Relaxed structures: I-43m Ca4Al6O13(100) on Cmce Ba5Sb4(100)

1 cell of Ca4Al6O13(100) on 1 of Ba5Sb4(100), with [001] along [010]; the film is strained by +3.7% and +3.2% in the plane and −4.6% along its normal. The learned potential PET-MAD placed the film on the substrate, for up to three pairs of terminations. DFT then relaxed up to 6 Å on each side of the interface, with the rest of the substrate held and the rest of the film rigid, and the same atoms of each slab alone.

The interface (30 Al, 30 Ba, 20 Ca, 65 O and 24 Sb atoms), relaxed in r2SCAN+rVV10:
169
Lattice="9.0642 0 0 0 9.1066 0 0 0 60.48" pbc="T T F"
Sb 9.062 -0.001 6.9
Sb 4.533 4.553 6.904
Ba 2.857 1.688 7.793
Ba 7.39 2.866 7.799
Ba 1.677 6.245 7.794
Ba 6.205 7.418 7.799
Sb 5.549 1.024 10.298
Sb 1.018 3.528 10.295
Sb 8.053 5.58 10.297
Sb 3.52 8.085 10.302
Ba 4.533 4.554 10.39
Ba 9.063 9.105 10.389
Ba 2.992 1.511 12.937
Ba 7.524 3.042 12.937
Ba 1.54 6.064 12.937
Ba 6.072 7.596 12.937
Sb 0 0 13.873
Sb 4.532 4.553 13.873
Sb 4.532 0 15.703
Sb 0 4.553 15.703
Ba 7.524 1.511 16.639
Ba 2.992 3.042 16.639
Ba 6.072 6.064 16.639
Ba 1.54 7.596 16.639
Ba 4.532 0 19.241
Sb 1.024 1.03 19.241
Sb 5.556 3.524 19.241
Ba 0 4.553 19.241
Sb 3.509 5.583 19.241
Sb 8.041 8.077 19.241
Ba 7.524 1.511 21.843
Ba 2.992 3.042 21.843
Ba 6.072 6.064 21.843
Ba 1.54 7.596 21.843
Sb 4.532 0 22.779
Sb 0 4.553 22.779
Sb 0 0 24.609
Sb 4.532 4.553 24.609
Ba 2.992 1.511 25.545
Ba 7.524 3.042 25.545
Ba 1.54 6.064 25.545
Ba 6.072 7.596 25.545
Ba 0.124 9.013 27.965
Sb 5.586 1.092 28.161
Sb 1.002 3.512 28.236
Ba 4.403 4.601 28.175
Sb 8.007 5.527 28.16
Sb 3.6 8.122 28.182
Ba 6.209 7.378 30.561
Ba 7.477 2.838 30.681
Ba 2.991 1.619 30.902
Sb 9.042 9.033 31.198
Ba 1.173 5.858 31.647
Sb 4.465 4.719 31.68
O 2.038 2.3 33.124
Al 0.432 1.562 33.198
O 8.14 2.677 33.301
O 7.89 6.031 33.276
Ca 6.576 4.231 33.78
O 1.14 4.79 33.914
O 2.895 7.227 33.978
Ca 7.686 8.197 34.135
Al 3.925 5.84 34.284
O 0.513 0.301 34.416
Al 2.097 3.463 34.463
Al 8.877 5.551 34.677
Al 1.665 8.123 34.866
O 6.498 0.601 35.079
O 3.485 4.347 35.121
O 5.353 6.338 35.281
O 0.412 6.998 35.483
O 7.677 4.743 35.735
Ca 8.003 2.052 35.84
O 1.296 2.663 35.814
Ca 4.821 8.642 35.867
O 2.584 8.905 36.12
Al 6.388 5.646 36.613
Al 1.83 1.258 36.74
Ca 3.192 4.238 37.433
O 0.389 0.53 37.481
O 5.489 4.518 37.619
O 7.078 6.99 37.552
O 3.066 2.026 37.696
Ca 0.334 7.298 37.707
O 7.556 2.469 38.06
O 5.074 9.013 38.055
Al 4.079 1.157 38.802
Al 8.55 1.215 38.8
Al 6.284 3.434 38.799
O 1.782 5.741 38.803
Al 6.343 8.044 38.796
O 5.041 2.43 39.545
O 7.588 9.047 39.541
O 3.021 0.349 39.957
O 0.543 2.021 39.957
Ca 0.303 4.314 40.007
O 7.084 4.423 40.011
O 5.543 7.061 40.013
Ca 3.257 7.164 40.013
Al 1.782 1.184 40.897
Al 6.313 5.741 40.893
O 2.615 2.429 41.834
Ca 4.899 2.675 41.785
O 4.997 4.966 41.773
O 7.631 6.513 41.775
Ca 7.725 8.803 41.783
O 0.948 9.046 41.833
O 0.542 4.46 42.247
O 3.024 7.022 42.252
O 6.314 1.187 42.995
Al 1.811 3.491 42.988
Al 8.611 5.71 42.993
Al 4.018 5.769 42.992
Al 1.752 7.987 42.991
O 3.056 4.494 43.733
O 0.509 6.984 43.736
O 7.553 4.902 44.148
O 5.075 6.574 44.149
O 1.011 2.508 44.204
Ca 7.789 2.611 44.204
Ca 4.835 8.867 44.198
O 2.552 8.976 44.202
Al 1.781 1.188 45.084
Al 6.314 5.737 45.089
O 0.464 0.413 45.965
O 3.099 1.959 45.967
Ca 3.193 4.25 45.974
O 5.48 4.493 46.025
O 7.147 6.982 46.025
Ca 0.367 7.229 45.976
O 7.556 2.469 46.443
O 5.074 9.013 46.439
Al 4.079 1.157 47.185
Al 8.55 1.215 47.184
Al 6.284 3.434 47.182
O 1.782 5.741 47.186
Al 6.343 8.044 47.179
O 5.041 2.43 47.928
O 7.588 9.047 47.924
O 7.104 4.485 48.32
O 5.491 6.998 48.301
Ca 3.289 7.247 48.26
O 3.011 0.382 48.37
O 0.537 1.965 48.366
Ca 0.29 4.244 48.354
Al 6.377 5.8 49.221
Al 1.84 1.296 49.325
Ca 4.924 2.716 50.141
O 7.635 6.617 50.1
O 2.611 2.618 50.156
O 5.202 5.009 50.275
Ca 7.76 9.061 50.375
O 1.191 0.225 50.612
O 0.38 4.31 50.583
O 3.314 7.155 50.581
O 6.678 1.802 50.923
Al 3.901 5.647 51.144
Al 8.6 5.705 51.251
Al 1.769 3.547 51.403
Al 2.022 7.929 51.457
O 0.777 6.802 51.732
O 3.005 4.579 52.067
Ca 7.785 2.966 52.368
Al 0.915 0.801 52.481
O 0.964 2.513 52.553
O 8.381 0.194 52.801
O 7.831 5.307 52.766
O 2.129 8.772 52.986
Ca 8.822 7.272 53.582

The strained slab of I-43m Ca4Al6O13(100) alone (30 Al, 20 Ca and 65 O atoms), relaxed in r2SCAN+rVV10:
115
Lattice="9.0642 0 0 0 9.1066 0 0 0 34.56" pbc="T T F"
Ca 8.925 4.152 6.712
O 2.018 2.819 7.202
O 7.9 6.126 7.439
O 8.393 2.126 7.485
O 1.035 8.956 7.666
Al 0.936 1.555 7.756
Ca 7.834 8.487 7.893
O 2.921 6.784 8.177
O 0.711 4.599 8.703
Al 2.027 3.534 8.803
Al 1.734 7.868 8.837
Al 8.529 5.743 9.012
Al 3.873 5.821 9.152
O 6.722 0.52 9.345
O 1.284 2.064 9.583
O 0.281 7.186 9.624
O 3.362 4.263 9.654
Ca 7.756 2.398 9.847
O 5.134 6.519 10.032
O 7.489 4.844 10.1
O 2.571 8.725 10.141
Ca 4.912 8.826 10.12
Al 1.857 1.015 10.912
Al 6.322 5.691 11.056
O 0.498 0.455 11.848
O 3.07 1.909 11.824
Ca 0.335 7.283 11.874
Ca 3.232 4.172 12.004
O 5.419 4.531 12.015
O 7.151 6.947 11.962
O 7.559 2.465 12.329
O 5.077 9.009 12.325
Al 4.081 1.152 13.071
Al 8.553 1.211 13.07
Al 6.286 3.429 13.068
O 1.784 5.736 13.072
Al 6.346 8.04 13.065
O 5.044 2.426 13.814
O 7.591 9.042 13.81
O 3.024 0.344 14.226
O 0.546 2.016 14.226
Ca 0.306 4.31 14.276
O 7.087 4.418 14.28
O 5.545 7.057 14.282
Ca 3.26 7.16 14.282
Al 1.784 1.18 15.167
Al 6.316 5.737 15.162
O 4.999 4.962 16.043
O 7.634 6.508 16.045
O 2.617 2.425 16.103
Ca 4.902 2.671 16.054
Ca 7.727 8.799 16.052
O 0.951 9.042 16.102
O 0.545 4.455 16.516
O 3.027 7.018 16.521
O 6.316 1.183 17.264
Al 1.814 3.487 17.257
Al 8.613 5.705 17.262
Al 4.02 5.764 17.261
Al 1.754 7.983 17.26
O 3.059 4.489 18.002
O 0.511 6.979 18.006
O 7.556 4.898 18.418
O 5.078 6.57 18.418
O 1.013 2.504 18.474
Ca 7.792 2.606 18.473
Ca 4.838 8.863 18.468
O 2.555 8.972 18.472
Al 1.784 1.183 19.354
Al 6.316 5.733 19.358
O 0.467 0.408 20.234
O 3.102 1.955 20.236
Ca 3.195 4.246 20.244
Ca 0.37 7.224 20.246
O 5.483 4.488 20.294
O 7.149 6.978 20.295
O 7.559 2.465 20.712
O 5.077 9.009 20.708
Al 6.346 8.04 21.449
Al 4.081 1.152 21.454
Al 8.553 1.211 21.453
Al 6.286 3.429 21.452
O 1.784 5.736 21.456
O 5.044 2.426 22.197
O 7.591 9.042 22.193
Ca 3.291 7.243 22.529
O 3.013 0.378 22.639
O 0.54 1.961 22.635
Ca 0.292 4.239 22.624
O 7.107 4.481 22.59
O 5.493 6.993 22.57
Al 6.38 5.795 23.49
Al 1.843 1.291 23.595
O 2.613 2.614 24.425
Ca 4.926 2.712 24.411
O 7.637 6.612 24.37
O 5.204 5.005 24.544
Ca 7.763 9.057 24.644
O 1.194 0.22 24.881
O 0.383 4.306 24.853
O 3.316 7.151 24.851
O 6.681 1.798 25.192
Al 3.903 5.643 25.413
Al 8.603 5.7 25.52
Al 1.771 3.542 25.672
Al 2.025 7.924 25.726
O 0.779 6.798 26.001
O 3.007 4.574 26.336
Ca 7.787 2.962 26.637
Al 0.918 0.796 26.75
O 0.966 2.509 26.823
O 7.833 5.303 27.036
O 8.384 0.19 27.07
O 2.132 8.767 27.255
Ca 8.825 7.268 27.851
